Relaxed surfaces of SiTi15O32 (P1)

Miller indices refer to the conventional cell with roughly a = 5.5 Å, b = 7.5 Å, c = 14.1 Å, alpha = 82.3°, beta = 85.9°, gamma = 69.9°. A slab's termination, or an adsorbate's site, needn't be the most stable one. Unless it was free, the lattice is the bulk crystal's, which may come from another functional.

A (001) slab (64 O, 2 Si and 30 Ti atoms), relaxed in r2SCAN+U with the first 48 atoms held:
96
Lattice="-2.8688 7.0698 0 -8.0632 -7.0698 0 0 0 27.5817" pbc="T T F"
O -9.424 -2.551 9.617
O -3.958 -2.551 9.617
O -8.335 1.042 9.709
O -2.869 1.042 9.709
Ti -5.678 -1.935 10.345
Ti -3.081 5.135 10.345
Si -7.033 -5.447 10.357
Si -4.436 1.623 10.357
O -6.678 -3.649 10.471
O -10.822 0.031 10.465
O -5.356 0.031 10.465
O -4.081 3.42 10.471
O -8.6 -4.876 10.986
O -7.389 -1.296 11.033
O -1.923 -1.296 11.033
O -6.003 2.194 10.986
Ti -8.393 -2.949 11.199
Ti -7.132 0.618 11.176
Ti -1.666 0.618 11.176
Ti -5.796 4.121 11.199
O -4.699 -2.328 11.931
O -9.027 1.315 11.886
O -3.561 1.315 11.886
O -2.102 4.741 11.931
O -8.174 -3.021 13.112
O -6.958 0.55 13.059
O -1.492 0.55 13.059
O -5.577 4.049 13.112
Ti -8.701 1.172 13.741
Ti -3.235 1.172 13.741
Ti -9.925 -2.379 13.84
Ti -4.459 -2.379 13.84
O -5.48 -4.012 14
O -9.668 -0.477 13.952
O -4.203 -0.477 13.952
O -2.883 3.058 14
O -7.527 -5.275 14.561
O -6.206 -1.735 14.561
O -4.93 1.794 14.561
O -3.609 5.335 14.561
Ti -7.202 -3.377 14.736
Ti -5.945 0.164 14.721
Ti -0.479 0.164 14.721
Ti -4.605 3.693 14.736
O -7.659 0.781 15.421
O -2.193 0.781 15.421
O -8.93 -2.738 15.452
O -3.464 -2.738 15.452
O -5.43 -2.006 6.12
O -2.83 5.07 6.12
O -6.761 -5.553 6.258
O -4.164 1.515 6.259
O -8.093 -3.057 6.781
O -6.799 0.495 6.844
O -1.33 0.493 6.849
O -5.497 4.013 6.777
Ti -6.946 -1.464 6.937
Ti -4.348 5.605 6.937
Ti -8.272 -4.99 7.084
Ti -5.674 2.079 7.083
Ti -9.795 -2.413 7.588
Ti -4.33 -2.414 7.588
O -8.782 -0.789 7.569
O -3.316 -0.791 7.567
O -7.502 2.752 7.598
O -2.036 2.752 7.593
Ti -8.518 1.109 7.677
Ti -3.051 1.108 7.677
O -6.076 -1.791 8.461
O -3.482 5.27 8.462
O -7.427 -5.296 8.641
O -4.83 1.773 8.641
O -6.863 -3.501 16.63
O -5.571 0.025 16.595
O -0.105 0.027 16.596
O -4.266 3.57 16.63
Ti -7.355 0.681 17.436
Ti -1.89 0.681 17.437
Ti -8.638 -2.853 17.494
O -8.363 -0.955 17.523
O -2.897 -0.955 17.523
O -7.068 2.585 17.518
O -1.601 2.585 17.52
Ti -6.041 4.216 17.493
Ti -6.021 -3.818 18.178
Ti -10.204 -0.278 18.161
Ti -4.738 -0.277 18.16
Ti -3.424 3.252 18.178
O -9.047 1.301 18.341
O -3.582 1.302 18.34
O -4.874 -2.23 18.366
O -2.278 4.839 18.366
O -6.262 0.283 18.927
O -0.796 0.283 18.928
O -7.554 -3.26 18.963
O -4.957 3.809 18.963

A (001) slab with H2O added as an adsorbate (2 H, 65 O, 2 Si and 30 Ti atoms), relaxed in r2SCAN+U with the first 28 atoms held:
99
Lattice="-2.8688 7.0698 0 -8.0632 -7.0698 0 0 0 27.5817" pbc="T T F"
O -7.554 -3.26 6.119
O -4.957 3.809 6.119
O -6.262 0.283 6.155
O -0.796 0.283 6.155
O -4.874 -2.23 6.716
O -9.047 1.301 6.741
O -3.582 1.302 6.742
O -2.278 4.839 6.716
Ti -6.021 -3.818 6.904
Ti -10.204 -0.278 6.922
Ti -4.738 -0.277 6.922
Ti -3.424 3.252 6.904
Ti -8.638 -2.853 7.588
O -8.363 -0.955 7.559
O -2.897 -0.955 7.559
Ti -7.355 0.681 7.646
Ti -1.89 0.681 7.646
O -7.068 2.585 7.564
O -1.601 2.585 7.562
Ti -6.041 4.216 7.589
O -6.863 -3.501 8.452
O -5.571 0.025 8.487
O -0.105 0.027 8.486
O -4.266 3.57 8.452
O -8.93 -2.738 9.63
O -3.464 -2.738 9.63
O -7.659 0.781 9.661
O -2.193 0.781 9.661
Ti -7.248 -3.356 10.411
Ti -6.001 0.179 10.418
Ti -0.539 0.182 10.421
Ti -4.666 3.712 10.411
O -7.559 -5.264 10.532
O -6.229 -1.724 10.517
O -4.963 1.804 10.534
O -3.637 5.344 10.516
O -5.502 -4.003 11.087
O -9.691 -0.469 11.119
O -4.224 -0.47 11.13
O -2.907 3.065 11.084
Ti -9.941 -2.371 11.18
Ti -4.47 -2.369 11.211
Ti -8.713 1.172 11.278
Ti -3.243 1.175 11.284
O -8.199 -2.987 11.99
O -6.99 0.534 12.036
O -1.525 0.539 12.036
O -5.614 4.078 11.996
O -2.148 4.768 13.119
O -4.756 -2.303 13.159
O -9.048 1.318 13.176
O -3.58 1.315 13.185
Ti -8.453 -2.919 13.934
Ti -7.218 0.64 13.935
Ti -1.756 0.641 13.946
O -8.655 -4.861 14.049
Ti -5.89 4.152 13.955
O -7.465 -1.263 14.1
O -2.002 -1.269 14.073
O -6.062 2.21 14.061
Si -7.08 -5.432 14.646
O -6.74 -3.624 14.593
O -10.87 0.044 14.596
O -5.405 0.048 14.611
O -4.139 3.44 14.573
Ti -3.108 5.143 14.642
Ti -5.7 -1.905 14.733
Si -4.476 1.64 14.658
O -8.416 1.107 15.393
O -2.952 1.08 15.41
O -9.538 -2.562 15.476
O -4.054 -2.529 15.519
O -7.532 -5.257 16.399
O -4.928 1.826 16.403
O -3.585 5.276 16.578
O -6.177 -1.76 16.664
O -8.885 -0.765 17.403
Ti -8.624 1.134 17.378
Ti -3.178 1.146 17.428
Ti -9.903 -2.378 17.471
O -3.434 -0.754 17.539
O -7.639 2.809 17.522
O -2.152 2.782 17.504
Ti -4.499 -2.354 17.563
Ti -8.381 -4.969 17.948
Ti -5.792 2.145 17.943
Ti -4.458 5.631 18.083
Ti -7.096 -1.409 18.243
O -1.439 0.521 18.197
O -6.916 0.551 18.188
O -8.21 -3.042 18.281
O -5.596 4.054 18.293
O -6.887 -5.59 18.813
O -4.309 1.56 18.815
O -2.907 5.158 18.945
O -5.553 -1.949 19.027
O -8.247 -0.944 20.129
H -8.589 -0.038 20.07
H -9.051 -1.487 20.155

A (001) slab with H2O added as an adsorbate (2 H, 65 O, 2 Si and 30 Ti atoms), relaxed in r2SCAN+U with the first 28 atoms held:
99
Lattice="-2.8688 7.0698 0 -8.0632 -7.0698 0 0 0 27.5817" pbc="T T F"
O -7.554 -3.26 6.119
O -4.957 3.809 6.119
O -6.262 0.283 6.155
O -0.796 0.283 6.155
O -4.874 -2.23 6.716
O -9.047 1.301 6.741
O -3.582 1.302 6.742
O -2.278 4.839 6.716
Ti -6.021 -3.818 6.904
Ti -10.204 -0.278 6.922
Ti -4.738 -0.277 6.922
Ti -3.424 3.252 6.904
Ti -8.638 -2.853 7.588
O -8.363 -0.955 7.559
O -2.897 -0.955 7.559
Ti -7.355 0.681 7.646
Ti -1.89 0.681 7.646
O -7.068 2.585 7.564
O -1.601 2.585 7.562
Ti -6.041 4.216 7.589
O -6.863 -3.501 8.452
O -5.571 0.025 8.487
O -0.105 0.027 8.486
O -4.266 3.57 8.452
O -8.93 -2.738 9.63
O -3.464 -2.738 9.63
O -7.659 0.781 9.661
O -2.193 0.781 9.661
Ti -7.278 -3.354 10.404
Ti -6.003 0.182 10.421
Ti -0.534 0.177 10.418
Ti -4.638 3.711 10.399
O -7.561 -5.265 10.532
O -6.23 -1.726 10.515
O -4.959 1.805 10.531
O -3.634 5.345 10.519
O -5.503 -4.005 11.084
O -9.692 -0.467 11.131
O -4.226 -0.469 11.128
O -2.905 3.066 11.087
Ti -9.94 -2.364 11.243
Ti -4.481 -2.375 11.177
Ti -8.711 1.18 11.279
Ti -3.244 1.17 11.281
O -8.207 -2.99 11.992
O -6.992 0.538 12.034
O -1.522 0.534 12.037
O -5.593 4.078 11.988
O -4.732 -2.312 13.129
O -9.044 1.319 13.183
O -3.573 1.321 13.182
O -2.156 4.764 13.166
Ti -8.525 -2.916 13.949
Ti -7.219 0.649 13.939
Ti -1.747 0.638 13.937
Ti -5.816 4.142 13.897
O -6.054 2.206 14.043
O -8.657 -4.857 14.058
O -7.468 -1.271 14.074
O -1.994 -1.267 14.096
O -7.998 -7.013 14.614
O -6.728 -3.626 14.579
Ti -5.736 -1.936 14.621
O -5.405 0.036 14.574
O -4.143 3.436 14.602
Si -7.068 -5.42 14.653
Si -4.481 1.623 14.651
Ti -3.12 5.186 14.824
O -8.411 1.093 15.409
O -2.953 1.08 15.404
O -4.05 -2.568 15.49
O -9.504 -2.543 15.517
O -7.515 -5.23 16.4
O -4.949 1.775 16.392
O -6.143 -1.75 16.587
O -3.558 5.314 16.668
Ti -4.332 -2.401 17.355
Ti -3.15 1.134 17.394
Ti -8.661 1.176 17.424
O -8.905 -0.756 17.492
O -3.462 -0.767 17.515
O -7.644 2.783 17.544
O -2.19 2.811 17.514
Ti -1.99 4.715 17.554
Ti -8.409 -4.918 17.928
Ti -5.781 2.076 17.945
Ti -7.168 -1.421 17.992
O -1.431 0.561 18.117
O -6.924 0.5 18.204
O -5.603 3.998 18.2
O -8.195 -3.007 18.287
Ti -1.703 -1.366 18.551
O -6.921 -5.499 18.815
O -4.296 1.512 18.812
O -5.584 -2.006 19.03
O -2.93 5.097 19.063
H -5.656 -2.737 19.654
O -2.444 -1.017 20.161
H -3.218 -0.459 20.295

A (001) slab with H2O added as an adsorbate (2 H, 65 O, 2 Si and 30 Ti atoms), relaxed in r2SCAN+U with the first 28 atoms held:
99
Lattice="-2.8688 7.0698 0 -8.0632 -7.0698 0 0 0 27.5817" pbc="T T F"
O -5.43 -2.006 6.119
O -2.83 5.07 6.119
O -6.761 -5.553 6.258
O -4.164 1.515 6.259
O -8.093 -3.057 6.78
O -6.799 0.495 6.843
O -1.33 0.493 6.849
O -5.497 4.013 6.777
Ti -6.946 -1.464 6.936
Ti -4.348 5.605 6.937
Ti -8.272 -4.99 7.084
Ti -5.674 2.079 7.082
Ti -9.795 -2.413 7.588
Ti -4.33 -2.414 7.588
O -8.782 -0.789 7.568
O -3.316 -0.791 7.566
O -7.502 2.752 7.597
O -2.036 2.752 7.592
Ti -8.518 1.109 7.676
Ti -3.051 1.108 7.677
O -6.076 -1.791 8.461
O -3.482 5.27 8.461
O -7.427 -5.296 8.641
O -4.83 1.773 8.64
O -9.424 -2.551 9.616
O -3.958 -2.551 9.616
O -8.335 1.042 9.708
O -2.869 1.042 9.708
Si -6.997 -5.462 10.419
Ti -5.614 -1.937 10.415
Si -4.385 1.604 10.421
Ti -3.009 5.154 10.412
O -6.653 -3.661 10.486
O -10.777 0.019 10.481
O -5.321 0.014 10.483
O -4.051 3.41 10.488
O -8.574 -4.888 11.016
O -7.368 -1.299 11.024
O -1.898 -1.297 11.021
O -5.97 2.173 11.012
Ti -8.377 -2.955 11.148
Ti -7.134 0.614 11.15
Ti -5.766 4.115 11.127
Ti -1.673 0.616 11.191
O -8.98 1.297 11.92
O -3.497 1.287 11.917
O -4.67 -2.336 11.958
O -2.068 4.747 11.963
O -8.119 -3.026 13.096
O -6.92 0.519 13.059
O -1.426 0.518 13.077
O -5.52 4.043 13.065
Ti -8.647 1.149 13.806
Ti -3.101 1.113 13.816
Ti -9.85 -2.389 13.904
Ti -4.386 -2.39 13.894
O -5.416 -4.026 14.008
O -9.575 -0.501 14.016
O -4.13 -0.505 13.966
O -2.789 3.019 14.008
O -4.871 1.771 14.526
O -7.468 -5.291 14.599
O -6.142 -1.74 14.557
Ti -5.915 0.174 14.644
Ti -4.554 3.66 14.59
O -3.537 5.302 14.56
Ti -7.164 -3.381 14.656
Ti -0.417 0.129 14.835
O -3.329 -2.775 15.443
O -8.836 -2.772 15.479
O -2.128 0.692 15.478
O -7.545 0.808 15.464
O -6.748 -3.453 16.606
O -5.485 0.026 16.581
O -4.147 3.479 16.575
O -2.919 7.023 16.662
Ti -7.297 0.651 17.442
Ti -5.752 4.125 17.423
Ti -8.531 -2.894 17.482
Ti -1.694 0.572 17.498
O -1.433 2.475 17.505
O -2.938 -1.083 17.603
O -8.218 -0.972 17.575
O -7.003 2.755 17.601
Ti -5.975 -3.886 18.146
Ti -4.644 -0.18 18.141
Ti -3.238 3.17 18.118
O -8.979 1.316 18.216
O -2.164 4.745 18.262
O -3.45 1.258 18.364
Ti -10.003 -0.382 18.553
O -5.115 -2.084 18.824
O -6.182 0.401 18.92
O -4.734 3.753 18.937
O -7.501 -3.327 18.967
O -0.758 0.178 19.01
H -5.843 -1.835 19.414
O -9.409 -0.563 20.257
H -9.985 -0.377 21.003

A (001) slab with H2O added as an adsorbate (2 H, 65 O, 2 Si and 30 Ti atoms), relaxed in r2SCAN+U with the first 28 atoms held:
99
Lattice="-2.8688 7.0698 0 -8.0632 -7.0698 0 0 0 27.5817" pbc="T T F"
O -5.43 -2.006 6.119
O -2.83 5.07 6.119
O -6.761 -5.553 6.258
O -4.164 1.515 6.259
O -8.093 -3.057 6.78
O -6.799 0.495 6.843
O -1.33 0.493 6.849
O -5.497 4.013 6.777
Ti -6.946 -1.464 6.936
Ti -4.348 5.605 6.937
Ti -8.272 -4.99 7.084
Ti -5.674 2.079 7.082
Ti -9.795 -2.413 7.588
Ti -4.33 -2.414 7.588
O -8.782 -0.789 7.568
O -3.316 -0.791 7.566
O -7.502 2.752 7.597
O -2.036 2.752 7.592
Ti -8.518 1.109 7.676
Ti -3.051 1.108 7.677
O -6.076 -1.791 8.461
O -3.482 5.27 8.461
O -7.427 -5.296 8.641
O -4.83 1.773 8.64
O -9.424 -2.551 9.616
O -3.958 -2.551 9.616
O -8.335 1.042 9.708
O -2.869 1.042 9.708
Si -6.986 -5.464 10.423
Ti -5.613 -1.932 10.413
Si -4.4 1.602 10.421
Ti -3.012 5.129 10.416
O -6.65 -3.659 10.491
O -10.783 0.019 10.48
O -5.318 0.018 10.48
O -4.055 3.407 10.489
O -8.567 -4.89 11.018
O -7.366 -1.299 11.026
O -1.901 -1.3 11.015
O -5.977 2.179 11.017
Ti -1.667 0.612 11.143
Ti -5.776 4.118 11.144
Ti -8.373 -2.951 11.151
Ti -7.139 0.614 11.174
O -8.957 1.29 11.919
O -3.508 1.287 11.915
O -4.67 -2.328 11.961
O -2.071 4.739 11.96
O -1.441 0.509 13.042
O -8.122 -3.016 13.096
O -6.894 0.512 13.077
O -5.524 4.049 13.087
Ti -8.593 1.138 13.822
Ti -3.167 1.137 13.805
Ti -9.846 -2.394 13.918
Ti -4.39 -2.395 13.902
O -5.408 -4.037 14.012
O -9.585 -0.5 13.976
O -4.112 -0.51 14.005
O -2.814 3.036 13.999
O -7.471 -5.292 14.524
O -6.139 -1.755 14.581
Ti -0.447 0.167 14.631
O -4.871 1.769 14.55
Ti -4.561 3.68 14.638
O -3.547 5.322 14.562
Ti -7.17 -3.393 14.657
Ti -5.909 0.149 14.745
O -2.074 0.781 15.431
O -8.833 -2.769 15.478
O -3.374 -2.811 15.462
O -7.553 0.745 15.475
O -8.057 -7.044 16.561
O -6.773 -3.571 16.596
O -4.166 3.52 16.584
O -5.462 -0.002 16.653
O -2.792 -0.984 17.418
Ti -1.774 0.638 17.428
Ti -8.497 -2.904 17.531
O -8.237 -1 17.545
Ti -7.176 0.608 17.517
O -6.924 2.517 17.546
O -1.48 2.551 17.524
Ti -5.927 4.182 17.458
Ti -5.894 -3.892 18.114
Ti -10.085 -0.311 18.1
Ti -3.308 3.231 18.113
O -4.757 -2.299 18.307
Ti -4.572 -0.336 18.28
O -8.938 1.249 18.342
O -3.454 1.289 18.326
O -2.163 4.808 18.33
O -0.712 0.191 18.919
O -4.827 3.852 18.945
O -7.405 -3.312 18.961
O -6.13 0.218 19.003
H -3.043 -1.678 20.078
O -3.403 -0.776 20.145
H -2.61 -0.217 20.146

A (001) slab with H2O added as an adsorbate (2 H, 65 O, 2 Si and 30 Ti atoms), relaxed in r2SCAN+U with the first 28 atoms held:
99
Lattice="-2.8688 7.0698 0 -8.0632 -7.0698 0 0 0 27.5817" pbc="T T F"
O -5.43 -2.006 6.119
O -2.83 5.07 6.119
O -6.761 -5.553 6.258
O -4.164 1.515 6.259
O -8.093 -3.057 6.78
O -6.799 0.495 6.843
O -1.33 0.493 6.849
O -5.497 4.013 6.777
Ti -6.946 -1.464 6.936
Ti -4.348 5.605 6.937
Ti -8.272 -4.99 7.084
Ti -5.674 2.079 7.082
Ti -9.795 -2.413 7.588
Ti -4.33 -2.414 7.588
O -8.782 -0.789 7.568
O -3.316 -0.791 7.566
O -7.502 2.752 7.597
O -2.036 2.752 7.592
Ti -8.518 1.109 7.676
Ti -3.051 1.108 7.677
O -6.076 -1.791 8.461
O -3.482 5.27 8.461
O -7.427 -5.296 8.641
O -4.83 1.773 8.64
O -9.424 -2.551 9.616
O -3.958 -2.551 9.616
O -8.335 1.042 9.708
O -2.869 1.042 9.708
Si -6.996 -5.463 10.421
Ti -5.618 -1.951 10.413
Si -4.395 1.604 10.423
Ti -3.001 5.129 10.413
O -6.652 -3.661 10.489
O -10.783 0.019 10.481
O -5.321 0.016 10.482
O -4.052 3.411 10.489
O -8.573 -4.889 11.017
O -7.368 -1.303 11.028
O -1.899 -1.299 11.023
O -5.973 2.179 11.01
Ti -7.131 0.612 11.143
Ti -5.771 4.12 11.143
Ti -8.376 -2.954 11.179
Ti -1.674 0.612 11.152
O -8.972 1.299 11.917
O -3.499 1.294 11.915
O -4.675 -2.344 11.959
O -2.063 4.732 11.964
O -6.904 0.521 13.045
O -8.114 -3.033 13.125
O -1.438 0.522 13.053
O -5.53 4.037 13.084
Ti -8.634 1.143 13.804
Ti -3.155 1.144 13.822
Ti -9.818 -2.404 13.92
Ti -4.394 -2.406 13.899
O -5.401 -4.045 14.047
O -9.588 -0.506 13.974
O -4.134 -0.502 13.958
O -2.804 3.035 14.014
O -4.874 1.777 14.545
O -3.547 5.319 14.537
O -7.469 -5.299 14.564
O -6.144 -1.761 14.565
Ti -5.917 0.15 14.632
Ti -4.559 3.691 14.637
Ti -7.155 -3.399 14.745
Ti -0.465 0.149 14.654
O -7.564 0.712 15.436
O -2.092 0.748 15.45
O -8.833 -2.778 15.503
O -3.352 -2.74 15.457
O -5.467 -0.008 16.557
O -4.156 3.558 16.587
O -2.878 7.041 16.572
O -6.757 -3.544 16.678
Ti -7.235 0.651 17.418
O -6.96 2.554 17.414
O -2.775 -0.986 17.532
Ti -1.741 0.633 17.5
O -1.474 2.539 17.548
Ti -5.932 4.177 17.461
Ti -8.462 -2.925 17.553
O -8.22 -1.02 17.55
Ti -10.068 -0.352 18.099
Ti -4.618 -0.296 18.1
Ti -3.312 3.223 18.118
Ti -5.861 -3.875 18.291
O -4.751 -2.243 18.332
O -8.923 1.235 18.294
O -3.465 1.271 18.318
O -2.17 4.79 18.356
O -0.643 0.23 18.937
O -6.13 0.323 18.92
O -4.881 3.716 18.944
O -7.419 -3.319 19.03
H -7.213 1.825 20.075
O -7.542 2.738 20.142
H -6.728 3.268 20.132

A (001) slab with H2O added as an adsorbate (2 H, 65 O, 2 Si and 30 Ti atoms), relaxed in r2SCAN+U with the first 28 atoms held:
99
Lattice="-2.8688 7.0698 0 -8.0632 -7.0698 0 0 0 27.5817" pbc="T T F"
O -5.43 -2.006 6.119
O -2.83 5.07 6.119
O -6.761 -5.553 6.258
O -4.164 1.515 6.259
O -8.093 -3.057 6.78
O -6.799 0.495 6.843
O -1.33 0.493 6.849
O -5.497 4.013 6.777
Ti -6.946 -1.464 6.936
Ti -4.348 5.605 6.937
Ti -8.272 -4.99 7.084
Ti -5.674 2.079 7.082
Ti -9.795 -2.413 7.588
Ti -4.33 -2.414 7.588
O -8.782 -0.789 7.568
O -3.316 -0.791 7.566
O -7.502 2.752 7.597
O -2.036 2.752 7.592
Ti -8.518 1.109 7.676
Ti -3.051 1.108 7.677
O -6.076 -1.791 8.461
O -3.482 5.27 8.461
O -7.427 -5.296 8.641
O -4.83 1.773 8.64
O -9.424 -2.551 9.616
O -3.958 -2.551 9.616
O -8.335 1.042 9.708
O -2.869 1.042 9.708
Si -6.986 -5.463 10.423
Ti -5.612 -1.931 10.413
Si -4.401 1.603 10.42
Ti -3.011 5.128 10.416
O -6.65 -3.659 10.491
O -10.784 0.018 10.481
O -5.319 0.018 10.48
O -4.056 3.406 10.489
O -8.567 -4.891 11.018
O -7.367 -1.299 11.027
O -1.901 -1.3 11.015
O -5.978 2.178 11.017
Ti -1.666 0.612 11.143
Ti -5.776 4.118 11.145
Ti -8.373 -2.951 11.152
Ti -7.14 0.615 11.174
O -8.958 1.29 11.919
O -3.51 1.287 11.915
O -4.671 -2.327 11.961
O -2.072 4.738 11.96
O -1.442 0.511 13.042
O -8.124 -3.017 13.097
O -6.895 0.513 13.078
O -5.526 4.048 13.087
Ti -8.595 1.138 13.822
Ti -3.17 1.137 13.802
Ti -9.847 -2.396 13.918
Ti -4.391 -2.395 13.903
O -5.411 -4.037 14.012
O -9.587 -0.5 13.975
O -4.114 -0.51 14.004
O -2.816 3.036 13.999
O -7.473 -5.291 14.527
O -6.142 -1.755 14.58
Ti -0.448 0.165 14.631
O -4.873 1.769 14.554
Ti -4.564 3.679 14.64
O -3.549 5.322 14.559
Ti -7.172 -3.393 14.66
Ti -5.913 0.148 14.744
O -2.076 0.779 15.432
O -8.835 -2.768 15.48
O -3.377 -2.81 15.463
O -7.556 0.744 15.476
O -8.058 -7.045 16.562
O -6.772 -3.563 16.6
O -4.164 3.53 16.584
O -5.466 -0.008 16.655
O -2.794 -0.986 17.422
Ti -1.779 0.642 17.419
Ti -8.497 -2.9 17.535
Ti -7.179 0.61 17.52
O -6.928 2.519 17.546
O -1.475 2.551 17.53
Ti -5.926 4.183 17.463
O -8.241 -0.996 17.551
Ti -5.895 -3.889 18.118
Ti -10.092 -0.308 18.105
Ti -3.307 3.234 18.113
O -4.754 -2.298 18.321
Ti -4.574 -0.334 18.279
O -8.943 1.253 18.346
O -3.457 1.29 18.309
O -2.165 4.809 18.334
O -0.724 0.182 18.92
O -4.828 3.842 18.945
O -7.405 -3.306 18.965
O -6.13 0.221 19.005
O -3.392 -0.738 20.147
H -2.542 -0.272 20.074
H -3.135 -1.673 20.16

A (001) slab (64 O, 2 Si and 30 Ti atoms), relaxed in r2SCAN+U with the first 28 atoms held:
96
Lattice="-2.8688 7.0698 0 -8.0632 -7.0698 0 0 0 27.5817" pbc="T T F"
O -5.43 -2.006 6.119
O -2.83 5.07 6.119
O -6.761 -5.553 6.258
O -4.164 1.515 6.259
O -8.093 -3.057 6.78
O -6.799 0.495 6.843
O -1.33 0.493 6.849
O -5.497 4.013 6.777
Ti -6.946 -1.464 6.936
Ti -4.348 5.605 6.937
Ti -8.272 -4.99 7.084
Ti -5.674 2.079 7.082
Ti -9.795 -2.413 7.588
Ti -4.33 -2.414 7.588
O -8.782 -0.789 7.568
O -3.316 -0.791 7.566
O -7.502 2.752 7.597
O -2.036 2.752 7.592
Ti -8.518 1.109 7.676
Ti -3.051 1.108 7.677
O -6.076 -1.791 8.461
O -3.482 5.27 8.461
O -7.427 -5.296 8.641
O -4.83 1.773 8.64
O -9.424 -2.551 9.616
O -3.958 -2.551 9.616
O -8.335 1.042 9.708
O -2.869 1.042 9.708
Si -6.992 -5.465 10.425
Ti -5.607 -1.939 10.418
Si -4.395 1.605 10.425
Ti -3.01 5.129 10.418
O -6.651 -3.661 10.49
O -10.783 0.017 10.481
O -5.316 0.018 10.483
O -4.053 3.408 10.492
O -8.571 -4.891 11.016
O -7.366 -1.3 11.021
O -1.901 -1.3 11.021
O -5.974 2.179 11.016
Ti -8.373 -2.951 11.15
Ti -7.137 0.613 11.149
Ti -1.671 0.613 11.149
Ti -5.776 4.119 11.15
O -8.962 1.291 11.919
O -3.496 1.29 11.918
O -4.666 -2.335 11.963
O -2.068 4.734 11.963
O -8.117 -3.026 13.094
O -6.897 0.514 13.051
O -1.431 0.513 13.051
O -5.52 4.043 13.094
Ti -8.613 1.137 13.82
Ti -3.146 1.137 13.821
Ti -9.835 -2.403 13.92
Ti -4.369 -2.403 13.92
O -5.393 -4.042 14.021
O -9.574 -0.509 13.982
O -4.108 -0.509 13.982
O -2.796 3.028 14.02
O -7.465 -5.298 14.535
O -4.867 1.772 14.535
O -6.137 -1.756 14.551
Ti -5.918 0.153 14.649
Ti -0.452 0.153 14.649
O -3.539 5.314 14.552
Ti -7.157 -3.392 14.655
Ti -4.56 3.678 14.655
O -8.814 -2.781 15.483
O -3.348 -2.781 15.483
O -7.535 0.74 15.457
O -2.07 0.74 15.456
O -6.726 -3.554 16.593
O -10.895 -0.016 16.567
O -5.429 -0.016 16.567
O -4.128 3.515 16.593
Ti -8.452 -2.921 17.534
O -8.179 -1.019 17.543
O -2.713 -1.019 17.542
Ti -7.163 0.615 17.497
Ti -1.697 0.615 17.498
O -6.882 2.519 17.54
O -1.416 2.519 17.54
Ti -5.855 4.149 17.534
Ti -5.845 -3.879 18.11
Ti -10.021 -0.34 18.094
Ti -4.556 -0.34 18.094
Ti -3.248 3.191 18.11
O -4.712 -2.287 18.32
O -8.882 1.245 18.307
O -3.416 1.245 18.307
O -2.115 4.783 18.32
O -6.064 0.211 18.936
O -0.598 0.211 18.936
O -7.358 -3.328 18.962
O -4.761 3.742 18.962

A (001) slab with NH3 added as an adsorbate (3 H, 1 N, 64 O, 2 Si and 30 Ti atoms), relaxed in r2SCAN+U with the first 28 atoms held:
100
Lattice="-2.8688 7.0698 0 -8.0632 -7.0698 0 0 0 27.5817" pbc="T T F"
O -5.43 -2.006 6.119
O -2.83 5.07 6.119
O -6.761 -5.553 6.258
O -4.164 1.515 6.259
O -8.093 -3.057 6.78
O -6.799 0.495 6.843
O -1.33 0.493 6.849
O -5.497 4.013 6.777
Ti -6.946 -1.464 6.936
Ti -4.348 5.605 6.937
Ti -8.272 -4.99 7.084
Ti -5.674 2.079 7.082
Ti -9.795 -2.413 7.588
Ti -4.33 -2.414 7.588
O -8.782 -0.789 7.568
O -3.316 -0.791 7.566
O -7.502 2.752 7.597
O -2.036 2.752 7.592
Ti -8.518 1.109 7.676
Ti -3.051 1.108 7.677
O -6.076 -1.791 8.461
O -3.482 5.27 8.461
O -7.427 -5.296 8.641
O -4.83 1.773 8.64
O -9.424 -2.551 9.616
O -3.958 -2.551 9.616
O -8.335 1.042 9.708
O -2.869 1.042 9.708
Si -6.987 -5.465 10.423
Ti -5.611 -1.934 10.415
Si -4.4 1.603 10.422
Ti -3.014 5.126 10.417
O -6.649 -3.659 10.49
O -10.784 0.017 10.482
O -5.317 0.018 10.482
O -4.055 3.407 10.49
O -8.568 -4.89 11.014
O -7.366 -1.299 11.024
O -1.901 -1.3 11.02
O -5.977 2.18 11.015
Ti -8.373 -2.952 11.147
Ti -1.667 0.612 11.144
Ti -5.779 4.117 11.146
Ti -7.138 0.614 11.171
O -8.959 1.289 11.917
O -3.507 1.289 11.917
O -4.668 -2.33 11.962
O -2.07 4.734 11.959
O -1.44 0.515 13.045
O -8.122 -3.022 13.091
O -6.893 0.513 13.071
O -5.526 4.042 13.089
Ti -8.593 1.133 13.821
Ti -3.164 1.135 13.809
Ti -9.843 -2.4 13.916
Ti -4.383 -2.399 13.912
O -5.403 -4.041 14.012
O -9.579 -0.507 13.977
O -4.112 -0.511 13.998
O -2.808 3.028 14.01
O -7.469 -5.297 14.523
O -3.545 5.318 14.542
Ti -7.167 -3.398 14.647
O -6.14 -1.759 14.569
Ti -0.446 0.159 14.632
O -4.868 1.768 14.558
Ti -4.563 3.677 14.641
Ti -5.91 0.145 14.733
O -2.071 0.752 15.446
O -8.826 -2.777 15.478
O -3.365 -2.8 15.473
O -7.551 0.74 15.47
O -6.757 -3.578 16.586
O -10.908 0.002 16.557
O -5.459 -0.021 16.63
O -4.143 3.549 16.578
Ti -1.742 0.628 17.443
Ti -8.467 -2.914 17.529
O -8.208 -1.016 17.545
O -2.761 -1.009 17.494
Ti -7.154 0.596 17.51
O -6.899 2.502 17.543
O -1.435 2.53 17.533
Ti -5.894 4.156 17.494
Ti -5.871 -3.911 18.094
Ti -10.057 -0.331 18.09
Ti -3.272 3.215 18.09
O -4.744 -2.319 18.305
Ti -4.548 -0.357 18.252
O -8.913 1.235 18.335
O -3.435 1.281 18.275
O -2.133 4.791 18.332
O -0.667 0.178 18.925
O -7.371 -3.325 18.96
O -6.107 0.211 18.997
O -4.792 3.774 18.95
H -2.593 -0.547 20.208
N -3.604 -0.626 20.291
H -3.81 -1.527 20.704
H -3.927 0.094 20.927
